Relaxed crystal structures

Sc2Fe (I4/mcm), no spin, relaxed in r2SCAN:
{"group": "I4/mcm", "cell": {"a": 6.232, "c": 5.69}, "sites": [["Sc", "8h", 0.1786, 0.6786, 0], ["Fe", "4a", 0, 0, 0.25]]}

Sc2Ru (I4/mcm), relaxed in r2SCAN:
{"group": "I4/mcm", "cell": {"a": 6.318, "c": 5.954}, "sites": [["Sc", "8h", 0.1809, 0.6809, 0], ["Ru", "4a", 0, 0, 0.25]]}
